Relaxed structures from a DFT study of the aqueous cleavage of the Si-N bond of Si(SiH3)(NH2)2-NHSiH3 (a cluster model of silicon-rich nitride) by HF with H3O⁺; 3 further explicit waters, its parts already together

They can include metastable forms and fragments. Learned potentials proposed many of the starting structures.

The reactants' complex (1 F, 21 H, 3 N, 4 O and 3 Si atoms, charge +1, singlet), relaxed in B3LYP-D4 in a continuum of water:
32
pbc="F F F"
N -1.185 0.539 0.443
Si -0.028 0.591 -0.968
N 0.976 -0.868 -0.578
Si -1.22 0.318 -2.966
N 0.961 1.955 -0.85
Si 1.106 3.342 -1.9
F -0.368 -2.937 0.221
O -2.69 -1.79 0.182
O -0.192 -2.651 2.797
O 2.466 0.271 1.523
O 0.117 0.011 2.867
H -1.759 1.391 0.491
H -1.852 -0.279 0.368
H 1.64 -0.625 0.2
H 3.211 -0.187 1.939
H -2.213 1.41 -3.079
H -1.898 -0.998 -2.889
H -0.261 0.35 -4.095
H 1.571 1.972 -0.024
H 0.199 3.098 -3.045
H 2.502 3.49 -2.376
H 0.706 4.585 -1.198
H -0.708 0.438 1.379
H 1.558 -1.154 -1.376
H 0.418 -1.742 -0.267
H -1.859 -2.341 0.151
H 0.58 -3.143 3.114
H -0.23 -2.818 1.813
H -3.087 -1.867 -0.699
H 1.727 0.225 2.176
H -0.183 0.39 3.707
H -0.005 -0.977 2.939

The products' complex (1 F, 21 H, 3 N, 4 O and 3 Si atoms, charge +1, singlet), relaxed in B3LYP-D4 in a continuum of water:
32
pbc="F F F"
N -1.826 -2.241 -0.498
Si -0.68 -1.181 0.682
N 0.563 -0.328 1.967
Si -2.42 0.3 1.272
N 2.488 0.726 -0.621
Si 4.02 0.02 -0.168
F -0.44 -2.563 1.543
O -0.705 0.653 -2.722
O 0.877 2.503 1.285
O -3.18 -0.501 -2.422
O 0.303 -0.874 -0.603
H -1.282 -2.938 -1.019
H -2.33 -1.665 -1.201
H 1.492 -0.765 1.955
H 0.224 -0.421 2.93
H -2.329 0.687 2.705
H -2.283 1.533 0.451
H -3.76 -0.29 1.017
H 1.093 3.132 1.991
H 4.307 -1.082 -1.116
H 5.161 0.973 -0.184
H 3.869 -0.513 1.208
H -2.541 -2.761 0.023
H -0.644 1.57 -2.414
H -0.319 0.118 -1.992
H 0.702 0.685 1.794
H -3.806 0.112 -2.008
H 0.077 2.862 0.871
H -2.362 0.031 -2.58
H 2.153 1.49 -0.022
H 2.431 1.045 -1.592
H 1.147 -0.318 -0.531

An intermediate (1 F, 21 H, 3 N, 4 O and 3 Si atoms, charge +1, singlet), relaxed in B3LYP-D4 in a continuum of water:
32
pbc="F F F"
N 1.612 0.542 0.532
Si -0.371 0.438 0.721
N -2.386 0.195 0.877
Si -0.667 2.064 -0.965
N -0.31 0.912 2.384
Si 0.962 1.319 3.492
F -0.63 -2.815 -3.081
O -2.335 -2.311 -0.958
O -0.231 -1.17 0.287
O 2.396 0.248 -2.353
O 1.249 -2.15 -1.757
H 2.022 1.444 0.796
H 2.107 -0.182 1.067
H -2.633 -0.486 1.604
H -2.88 1.063 1.111
H -1.939 2.814 -0.775
H 0.455 3.042 -0.966
H -0.712 1.428 -2.311
H -1.222 0.989 2.835
H 0.327 1.703 4.774
H 1.888 0.179 3.721
H 1.788 2.449 2.989
H 1.889 0.396 -0.453
H -2.804 -0.16 0.01
H -2.713 -3.129 -0.601
H 1.701 -1.342 -2.106
H -1.043 -1.635 -0.043
H 3.345 0.291 -2.549
H -1.855 -2.58 -1.77
H 1.97 0.789 -3.037
H 0.806 -1.829 -0.93
H 0.214 -2.516 -2.545

An intermediate (1 F, 21 H, 3 N, 4 O and 3 Si atoms, charge +1, singlet), relaxed in B3LYP-D4 in a continuum of water:
32
pbc="F F F"
N 2.94 -0.26 -0.911
Si 0.97 -0.366 -0.689
N 1.192 0.143 1.186
Si 1.097 -2.717 -0.207
N -1.032 -0.383 -0.442
Si -2.036 -0.637 -1.921
F 0.792 -0.739 -2.356
O -0.557 3.128 0.446
O -1.222 -0.507 2.641
O -2.453 1.825 1.916
O 0.857 1.334 -1.027
H 3.205 -0.606 -1.839
H 3.275 0.708 -0.855
H -1.304 -1.068 0.275
H 2.002 -0.307 1.624
H 1.431 -3.051 1.212
H -0.19 -3.416 -0.499
H 2.139 -3.389 -1.041
H -1.295 0.521 -0.03
H -3.45 -0.556 -1.49
H -1.729 0.451 -2.867
H -1.743 -1.976 -2.46
H 0.763 1.535 -1.968
H -3.221 1.672 1.344
H 0.372 -0.113 1.774
H -0.91 3.806 -0.149
H -0.047 2.507 -0.136
H -1.803 2.318 1.353
H -1.716 0.328 2.445
H 1.325 1.154 1.3
H -1.145 -0.54 3.606
H 3.492 -0.8 -0.235

An intermediate (1 F, 21 H, 3 N, 4 O and 3 Si atoms, charge +1, singlet), relaxed in B3LYP-D4 in a continuum of water:
32
pbc="F F F"
N -1.116 -1.002 0.785
Si 0.417 -0.573 -0.19
N -0.097 -2.029 -1.419
Si 2.383 -1.618 0.559
N 0.363 0.55 -1.489
Si 1.121 2.112 -1.627
F -2.971 0.588 -0.14
O -1.533 2.327 1.112
O -2.629 -0.883 -2.302
O 1.582 0.395 3.345
O 0.609 0.901 0.987
H -1.003 -0.802 1.785
H -1.419 -1.98 0.718
H -0.18 -2.955 -0.983
H -1.02 -1.81 -1.849
H 2.955 -2.408 -0.562
H 2.079 -2.544 1.681
H 3.379 -0.616 1.009
H -3.403 -1.456 -2.409
H 0.364 3.193 -0.949
H 2.5 2.101 -1.08
H 1.176 2.418 -3.078
H -1.939 -0.398 0.45
H 0.982 0.75 1.916
H -1.445 3.152 0.61
H 0.576 -2.132 -2.186
H -2.846 -0.294 -1.531
H -2.172 1.756 0.592
H 2.446 0.812 3.495
H 1.019 0.719 4.067
H 0.026 0.199 -2.385
H -0.203 1.528 1.068

An intermediate (1 F, 21 H, 3 N, 4 O and 3 Si atoms, charge +1, singlet), relaxed in B3LYP-D4 in a continuum of water:
32
pbc="F F F"
N -0.127 1.445 -1.866
Si -1.016 -0.035 -0.938
N -2.032 -1.463 0.053
Si 0.381 -1.647 -1.943
N -0.452 0.608 0.688
Si -1.421 1.922 1.491
F 2.042 1.27 0.901
O 0.025 -1.8 2.128
O 2.624 -1.09 1.836
O 2.751 1.364 -1.579
O -2.433 0.607 -1.506
H 0.914 1.42 -1.829
H -0.411 2.376 -1.538
H -1.42 -1.989 0.696
H -2.804 -1.107 0.631
H 0.837 -1.174 -3.274
H -0.338 -2.938 -2.087
H 1.561 -1.845 -1.064
H 3.146 -0.989 2.646
H -0.736 2.21 2.765
H -2.783 1.393 1.697
H -1.405 3.076 0.572
H -0.38 1.42 -2.86
H -0.224 -1.846 3.063
H 3.179 0.529 -1.819
H -2.452 -2.143 -0.591
H 2.468 -0.163 1.503
H 1.003 -1.623 2.116
H -0.386 -0.201 1.353
H 2.584 1.304 -0.597
H 0.58 0.939 0.673
H -3.277 0.168 -1.323

An intermediate (1 F, 21 H, 3 N, 4 O and 3 Si atoms, charge +1, singlet), relaxed in B3LYP-D4 in a continuum of water:
32
pbc="F F F"
N 0.734 1.825 -0.529
Si -1.115 1.185 -0.135
N -1.058 0.348 -1.814
Si -2.006 3.359 -0.075
N -0.531 0.262 1.189
Si -1.483 -0.721 2.257
F -2.71 0.546 0.05
O 2.465 -0.419 -1.155
O 0.958 -3.285 0.752
O 2.365 -1.042 1.519
O 0.361 -2.101 -1.606
H 0.774 2.481 -1.318
H 1.412 1.068 -0.747
H -0.571 0.872 -2.551
H 1.452 -2.535 1.163
H -2.914 3.564 -1.237
H -0.975 4.432 -0.104
H -2.811 3.518 1.166
H 0.471 0.231 1.379
H -0.559 -1.225 3.305
H -2.567 0.048 2.918
H -2.098 -1.895 1.587
H 1.112 2.335 0.277
H -2.002 0.154 -2.164
H 1.804 -1.076 -1.483
H 3.228 -0.474 -1.75
H 0.279 -3.54 1.394
H 0.468 -2.607 -0.758
H 2.562 -0.786 0.586
H 3.229 -1.184 1.935
H -0.573 -0.579 -1.742
H 0.299 -2.761 -2.313

An intermediate (1 F, 21 H, 3 N, 4 O and 3 Si atoms, charge +1, singlet), relaxed in B3LYP-D4 in a continuum of water:
32
pbc="F F F"
N 0.04 -1.846 -1.686
Si 0.379 -0.729 -0.019
N -1.474 -1.295 0.423
Si 2.598 -0.203 -0.75
N 0.45 0.284 1.486
Si 1.089 -0.29 2.993
F 0.845 -2.172 0.772
O -2.053 1.44 2.266
O -0.353 0.686 -0.978
O -2.56 1.856 -0.346
O 0.315 1.108 -3.47
H 0.67 -1.595 -2.453
H -0.91 -1.777 -2.069
H -1.656 -1.169 1.422
H -1.641 -2.289 0.235
H 2.82 1.271 -0.873
H 3.016 -0.774 -2.071
H 3.625 -0.678 0.225
H 0.751 1.239 1.275
H 1.112 0.853 3.945
H 2.469 -0.841 2.929
H 0.205 -1.345 3.548
H 0.21 -2.837 -1.488
H -2.211 -0.778 -0.068
H -1.847 2.221 2.802
H -1.172 1.033 2.051
H -0.105 0.847 -1.94
H -1.223 1.171 -0.753
H -2.571 2.796 -0.583
H -2.482 1.827 0.645
H 0.572 0.296 -3.936
H 1.09 1.689 -3.537

An intermediate (1 F, 21 H, 3 N, 4 O and 3 Si atoms, charge +1, singlet), relaxed in B3LYP-D4 in a continuum of water:
32
pbc="F F F"
N 0.612 -1.954 -1.686
Si 0.873 -0.543 -0.224
N -0.945 -1.156 0.335
Si 3.099 -0.086 -1.01
N 0.929 0.656 1.155
Si 1.596 0.271 2.708
F 1.406 -1.849 0.778
O -1.521 1.908 1.696
O 0.095 0.643 -1.307
O -2.026 1.838 -0.807
O -3.65 -0.197 -1.115
H 1.128 -1.723 -2.541
H -0.359 -2.108 -1.977
H -1.185 -0.783 1.257
H -0.995 -2.174 0.426
H 3.37 1.385 -1.096
H 3.443 -0.607 -2.377
H 4.182 -0.621 -0.126
H 1.248 1.568 0.817
H 1.607 1.516 3.524
H 2.99 -0.251 2.696
H 0.74 -0.725 3.399
H 0.972 -2.86 -1.369
H -1.707 -0.874 -0.292
H -1.322 2.779 2.073
H -0.633 1.455 1.578
H 0.283 0.571 -2.253
H -1.116 1.357 -1.075
H -1.927 1.964 0.208
H -2.736 1.134 -0.938
H -4.076 -0.27 -1.984
H -4.374 -0.265 -0.472
